Relaxed crystal structures

La5In3Br (P63/mcm), relaxed in r2SCAN:
{"group": "P6_3/mcm", "cell": {"a": 9.774, "c": 7.049}, "sites": [["La", "4d", "1/3", "2/3", 0], ["La", "6g", 0.2665, 0, 0.25], ["In", "6g", 0.6106, 0, 0.25], ["Br", "2b", 0, 0, 0]]}

Ca5Bi3Br (P63/mcm), relaxed in r2SCAN:
{"group": "P6_3/mcm", "cell": {"a": 9.297, "c": 7.286}, "sites": [["Ca", "4d", "1/3", "2/3", 0], ["Ca", "6g", 0.2609, 0, 0.25], ["Bi", "6g", 0.6081, 0, 0.25], ["Br", "2b", 0, 0, 0]]}

Ca5Bi3Cl (P63/mcm), relaxed in r2SCAN:
{"group": "P6_3/mcm", "cell": {"a": 9.239, "c": 7.16}, "sites": [["Ca", "4d", "1/3", "2/3", 0], ["Ca", "6g", 0.2543, 0, 0.25], ["Bi", "6g", 0.6081, 0, 0.25], ["Cl", "2b", 0, 0, 0]]}

Na2Bi (P6/mmm), relaxed in r2SCAN:
{"group": "P6/mmm", "cell": {"a": 5.243, "c": 3.44}, "sites": [["Na", "2c", "1/3", "2/3", 0], ["Bi", "1b", 0, 0, 0.5]]}

Na2Au (P63/mcm), no spin, relaxed in r2SCAN:
{"group": "P6_3/mcm", "cell": {"a": 8.757, "c": 5.817}, "sites": [["Au", "4d", "1/3", "2/3", 0], ["Na", "6g", 0.2991, 0, 0.25], ["Na", "6g", 0.6302, 0, 0.25], ["Au", "2b", 0, 0, 0]]}

Na6AuBi2 (P63/mcm), relaxed in r2SCAN:
{"group": "P6_3/mcm", "cell": {"a": 8.982, "c": 6.894}, "sites": [["Bi", "4d", "1/3", "2/3", 0], ["Na", "6g", 0.283, 0, 0.25], ["Na", "6g", 0.6213, 0, 0.25], ["Au", "2b", 0, 0, 0]]}

Na6Bi2Cl (P63/mcm), no spin, relaxed in r2SCAN:
{"group": "P6_3/mcm", "cell": {"a": 9.072, "c": 7.234}, "sites": [["Bi", "4d", "1/3", "2/3", 0], ["Na", "6g", 0.2509, 0, 0.25], ["Na", "6g", 0.5763, 0, 0.25], ["Cl", "2b", 0, 0, 0]]}

NaTl2 (P6/mmm), relaxed in r2SCAN:
{"group": "P6/mmm", "cell": {"a": 5.332, "c": 3.453}, "sites": [["Na", "1a", 0, 0, 0], ["Tl", "2d", "1/3", "2/3", 0.5]]}

LiTl2 (P63/mcm), no spin, relaxed in r2SCAN:
{"group": "P6_3/mcm", "cell": {"a": 9.217, "c": 6.276}, "sites": [["Li", "4d", "1/3", "2/3", 0], ["Tl", "6g", 0.2684, 0, 0.25], ["Tl", "6g", 0.6074, 0, 0.25], ["Li", "2b", 0, 0, 0]]}

Na2MgTl6 (P63/mcm), relaxed in r2SCAN:
{"group": "P6_3/mcm", "cell": {"a": 9.411, "c": 6.604}, "sites": [["Na", "4d", "1/3", "2/3", 0], ["Tl", "6g", 0.2853, 0, 0.25], ["Tl", "6g", 0.6299, 0, 0.25], ["Mg", "2b", 0, 0, 0]]}

Na2MgHg3Tl3 (P63/mcm), relaxed in r2SCAN:
{"group": "P6_3/mcm", "cell": {"a": 8.894, "c": 6.771}, "sites": [["Na", "4d", "1/3", "2/3", 0], ["Hg", "6g", 0.3246, 0, 0.25], ["Tl", "6g", 0.6649, 0, 0.25], ["Mg", "2b", 0, 0, 0]]}

Na2MgHg3Tl3 (P63/mcm), no spin, relaxed in r2SCAN:
{"group": "P6_3/mcm", "cell": {"a": 8.895, "c": 6.771}, "sites": [["Na", "4d", "1/3", "2/3", 0], ["Tl", "6g", 0.3347, 0, 0.25], ["Hg", "6g", 0.675, 0, 0.25], ["Mg", "2b", 0, 0, 0]]}

Na2CaHg3Tl3 (P63/mcm), relaxed in r2SCAN:
{"group": "P6_3/mcm", "cell": {"a": 8.816, "c": 7.052}, "sites": [["Na", "4d", "1/3", "2/3", 0], ["Hg", "6g", 0.3257, 0, 0.25], ["Tl", "6g", 0.6561, 0, 0.25], ["Ca", "2b", 0, 0, 0]]}

Na2CaHg3Bi3 (P63/mcm), relaxed in r2SCAN:
{"group": "P6_3/mcm", "cell": {"a": 8.695, "c": 8.508}, "sites": [["Na", "4d", "1/3", "2/3", 0], ["Hg", "6g", 0.3683, 0, 0.25], ["Bi", "6g", 0.6998, 0, 0.25], ["Ca", "2b", 0, 0, 0]]}

K2CaAu3Bi3 (P63/mcm), no spin, relaxed in r2SCAN:
{"group": "P6_3/mcm", "cell": {"a": 8.279, "c": 9.449}, "sites": [["K", "4d", "1/3", "2/3", 0], ["Bi", "6g", 0.3349, 0, 0.25], ["Au", "6g", 0.6748, 0, 0.25], ["Ca", "2b", 0, 0, 0]]}

K2BaAu3Bi3 (P63/mcm), relaxed in r2SCAN:
{"group": "P6_3/mcm", "cell": {"a": 8.307, "c": 10.156}, "sites": [["K", "4d", "1/3", "2/3", 0], ["Bi", "6g", 0.3407, 0, 0.25], ["Au", "6g", 0.6755, 0, 0.25], ["Ba", "2b", 0, 0, 0]]}

KSr2Au3Bi3 (P63/mcm), relaxed in r2SCAN:
{"group": "P6_3/mcm", "cell": {"a": 8.32, "c": 9.367}, "sites": [["Sr", "4d", "1/3", "2/3", 0], ["Bi", "6g", 0.3295, 0, 0.25], ["Au", "6g", 0.6595, 0, 0.25], ["K", "2b", 0, 0, 0]]}
